Relaxed structures: amorphous Zr83Sc17 oxide

A learned potential made each cell by melting and quenching, and DFT then relaxed it at 0 K.

A cell of the glass, with its volume free (O67Sc6Zr29), relaxed in r2SCAN+rVV10:
102
Lattice="10.8244 0 0 0 10.8244 0 0 0 10.8244" pbc="T T T"
O 9.392 4.442 0.064
Zr 2.839 9.657 0.203
O 3.45 1.021 0.26
Zr 6.18 9.395 0.307
O 8.605 10.122 0.253
O 6.914 5.096 0.399
O 0.408 2.515 0.451
O 8.419 2.141 0.639
O 1.034 10.504 0.89
O 2.821 3.54 1.054
Sc 9.955 6.308 1.075
Zr 2.567 5.622 1.153
O 5.77 7.539 1.234
O 4.623 5.328 1.254
O 10.64 8.194 1.395
Zr 1.93 1.638 1.506
O 2.71 7.82 1.476
Zr 4.814 3.253 1.587
O 4.405 9.857 1.628
Zr 8.242 0.62 1.948
Zr 9.87 3.297 1.864
O 6.814 10.094 2.141
O 0.224 5.032 2.321
Sc 6.753 5.799 2.319
O 6.43 1.875 2.378
O 8.224 4.286 2.498
O 8.544 6.87 2.548
O 3.796 1.788 2.731
Sc 4.313 7.998 2.746
Zr 0.431 9.51 2.835
O 1.874 0.118 3.24
Zr 5.309 0.296 3.226
O 1.079 2.674 3.193
O 5.588 4.162 3.248
O 2.81 5.496 3.244
O 9.079 2.049 3.251
O 9.511 10.321 3.301
O 5.574 6.665 3.702
Zr 7.367 3.169 3.947
O 5.181 9.307 4.108
Zr 1.205 4.554 4.153
O 0.689 8.428 4.434
Zr 8.864 6.815 4.513
O 7.065 0.832 4.609
Zr 2.657 1.473 4.55
O 7.624 5.27 4.711
Zr 4.331 5.233 4.779
O 10.648 5.977 4.871
O 3.679 7.47 4.906
O 2.994 3.455 4.967
O 4.524 0.923 5.053
O 7.913 8.553 5.14
Sc 8.651 10.531 5.326
Zr 5.872 7.964 5.424
O 5.691 3.495 5.64
O 8.15 3.023 5.906
O 0.304 3.644 5.941
O 2.316 5.495 5.932
Zr 1.932 7.698 5.888
O 10.297 0.532 6.327
O 5.522 6.023 6.295
Zr 6.126 1.567 6.428
O 2.193 1.498 6.468
O 2.215 9.641 6.641
Zr 7.025 4.677 6.813
O 8.57 6.394 6.761
Sc 10.532 5.461 6.864
Sc 9.715 2.418 6.993
O 7.751 0.456 7.104
Zr 2.228 3.482 7.055
O 5.691 8.877 7.12
O 0.53 7.225 7.397
Zr 1.081 0.262 7.712
O 4.889 0.586 7.683
O 3.193 7.532 7.714
Zr 3.948 9.444 7.898
O 6.569 2.938 8.098
O 0.725 2.341 8.245
O 9.424 4.367 8.172
O 1.218 4.849 8.279
O 3.592 3.091 8.446
O 8.838 9.13 8.54
Zr 8.248 7.261 8.618
O 6.858 5.503 8.767
O 9.003 2.15 9.001
Zr 1.842 6.732 8.986
O 2.734 10.806 9.002
Zr 8.309 0.261 9.081
O 10.543 10.774 9.181
Zr 4.493 1.607 9.387
Zr 0.05 3.76 9.633
O 6.765 7.897 9.814
O 6.389 0.274 9.937
O 1.446 8.523 9.857
O 4.424 9 9.897
Zr 7.57 3.537 9.956
O 3.486 6.104 10.037
O 9.637 7.142 10.029
Zr 5.511 6.288 10.353
Zr 10.336 9.117 10.358
O 5.656 2.879 10.598
O 0.947 5.615 10.68

A cell of the glass, with its volume free (O67Sc6Zr29), relaxed in r2SCAN+rVV10:
102
Lattice="10.8921 0 0 0 10.8921 0 0 0 10.8921" pbc="T T T"
Zr 10.621 8.204 0.009
Zr 6.708 4.636 0.085
O 0.392 10.108 0.076
O 1.351 2.181 0.182
O 7.933 10.422 0.159
Zr 7.237 1.524 0.525
Sc 4.931 7.904 0.6
Zr 3.479 2.392 0.696
O 5.205 1.228 0.977
O 9.318 1.728 1.17
Zr 2.019 5.837 1.179
O 9.201 7.827 1.339
O 1.349 7.859 1.26
O 9.057 4.945 1.388
Zr 0.249 0.771 1.469
O 6.633 8.1 1.707
O 4.032 9.492 1.66
O 7.162 3.115 1.765
O 6.221 5.588 1.818
O 3.339 4.21 1.901
Zr 7.969 9.567 2.022
O 3.618 6.889 2.055
O 3.073 1.394 2.375
Zr 7.952 6.565 2.484
Zr 9.062 3.26 2.606
O 9.726 10.412 2.608
Zr 4.649 0.235 2.723
O 6.888 0.238 2.721
O 0.869 5.415 2.749
Zr 2.518 8.743 2.773
O 1.269 10.322 2.757
O 0.087 2.343 2.952
Zr 4.647 5.289 3.018
O 8.3 8.136 3.813
O 8.345 5.077 3.875
O 5.808 6.749 4.167
O 0.939 8.033 4.161
O 3.635 9.684 4.25
O 8.263 2.496 4.279
Zr 10.725 9.854 4.297
O 5.152 0.917 4.631
O 5.413 4.144 4.584
O 3.138 5.921 4.57
Zr 1.135 6.05 4.591
Sc 7.313 0.749 4.845
Zr 1.011 2.421 4.758
O 2.802 2.971 4.864
O 0.12 4.328 5.15
O 0.839 0.45 5.197
O 9.141 0.023 5.308
O 6.521 9.747 5.258
Zr 7.39 4.026 5.356
Zr 6.994 7.813 5.444
Sc 4.505 2.536 5.748
Zr 4.549 5.893 6.041
Zr 4.596 10.14 5.993
O 6.699 2.284 6.364
O 6.572 5.785 6.382
O 4.889 7.982 6.354
O 8.72 7.158 6.485
O 10.797 9.351 6.457
O 0.77 6.379 6.726
O 0.222 2.352 6.797
Zr 10.377 0.42 7.003
O 3.991 1.038 6.997
O 4.377 4.111 7.018
O 8.583 4.088 7.064
Zr 10.743 4.408 7.196
Zr 10.319 7.808 7.531
O 5.914 10.229 7.729
O 3.713 6.336 7.926
O 3.478 9.665 7.996
O 8.659 0.6 8.102
O 1.655 4.294 8.131
Zr 7.705 6.014 8.139
O 6.885 7.88 8.137
Sc 7.624 2.482 8.25
O 0.96 0.4 8.472
O 9.847 5.824 8.494
Zr 4.788 8.12 8.543
O 6.455 4.367 8.704
Zr 4.561 0.554 8.891
Sc 1.912 6.297 8.911
Zr 1.402 2.308 9.015
Zr 4.351 4.508 9.032
O 0.852 8.045 9.048
O 10.452 3.264 9.135
O 9.243 8.688 9.13
Zr 7.483 9.85 9.064
O 3.474 2.541 9.24
O 6.455 1.227 9.447
Sc 2.09 9.72 9.553
O 3.275 7.987 10.025
O 5.386 6.295 10.085
O 5.658 9.28 10.056
O 8.064 3.166 10.225
O 8.089 5.948 10.166
O 3.169 0.293 10.304
Zr 9.744 4.729 10.337
O 2.802 5.126 10.303
O 0.391 6.009 10.692
O 5.052 3.59 10.815

A cell of the glass, with its volume free (O67Sc6Zr29), relaxed in r2SCAN+rVV10:
102
Lattice="10.8127 0 0 0 10.8127 0 0 0 10.8127" pbc="T T T"
Sc 0.774 5.033 0.236
O 8.008 7.591 0.202
O 6.446 10.36 0.256
Zr 0.213 0.116 0.373
O 5.132 4.915 0.384
O 6.978 2.245 0.523
Zr 8.941 3.313 0.468
O 4.137 2.14 0.633
O 5.406 7.643 0.613
O 1.393 9.311 0.576
O 9.318 9.892 0.793
Zr 6.891 6.04 0.997
Sc 4.721 0.289 1.132
O 2.426 4.235 1.108
O 2.984 6.933 1.237
O 10.794 6.721 1.32
Zr 7.891 0.438 1.425
Zr 2.281 2.289 1.588
O 10.603 3.726 1.551
Zr 9.28 8.169 1.809
O 7.676 4.369 1.937
Sc 4.043 4.717 2.241
O 0.643 0.909 2.321
O 8.821 2.021 2.252
Zr 4.42 7.823 2.537
O 5.198 9.6 2.462
O 5.573 6.104 2.695
O 8.02 6.902 2.722
Zr 1.421 7.208 2.684
O 3.253 0.758 2.815
O 6.41 0.956 2.874
O 8.234 9.805 2.998
Zr 6.923 2.991 3.226
O 10.773 8.851 3.206
O 4.723 3.129 3.279
O 2.651 8.732 3.275
O 1.71 3.169 3.431
Sc 10.396 2.556 3.522
O 2.937 5.836 3.506
Zr 1.619 10.442 3.654
Zr 6.402 9.9 4.149
O 8.533 3.053 4.422
Zr 6.889 6.655 4.415
O 0.764 6.441 4.465
O 5.351 7.973 4.471
O 6.515 4.661 4.585
Zr 3.996 1.763 4.789
Zr 1.735 4.585 4.841
O 10.175 0.9 4.888
O 2.092 1.065 5.11
O 7.744 8.436 5.058
Zr 9.434 9.626 5.061
O 4.937 0 5.233
O 0.081 3.516 5.438
O 7.662 0.149 5.48
O 0.967 9.653 5.49
O 6.096 2.355 5.658
O 3.482 3.8 5.712
Zr 8.509 1.96 6.06
Zr 1.248 7.626 6.148
O 9.977 7.933 6.213
Zr 5.475 4.268 6.276
O 3.196 7.933 6.25
O 6.498 6.265 6.525
Zr 0.835 0.783 6.693
O 1.194 5.423 6.851
O 3.984 1.565 7.029
O 9.828 10.311 7.035
O 8.582 4.065 7.081
Zr 5.759 0.613 7.194
Zr 4.844 7.618 7.248
O 4.201 5.63 7.425
O 10.059 1.926 7.522
Zr 10.499 4.005 7.588
O 7.541 1.368 7.832
O 1.591 2.751 7.793
O 5.703 9.421 7.867
O 6.172 3.924 8.146
Zr 2.686 4.52 8.056
O 2.105 10.762 8.076
O 1.032 7.989 8.16
Zr 9.842 8.41 8.181
Zr 7.578 5.525 8.306
O 9.308 6.466 8.415
Sc 9.035 0.462 8.754
O 8.192 9.391 8.946
O 6.13 6.861 9.03
O 5.297 1.315 9.141
Zr 3.218 1.445 9.105
O 3.726 7.97 9.053
O 3.773 3.424 9.283
O 10.784 10.082 9.348
Zr 2.155 9.227 9.48
O 2.142 5.64 9.616
O 10.327 4.102 9.689
Zr 6.517 8.751 9.86
Zr 5.711 3.156 10.055
O 7.596 4.673 10.223
Sc 3.962 6.444 10.348
O 3.577 10.502 10.312
O 9.33 1.381 10.554
O 1.563 1.581 10.606
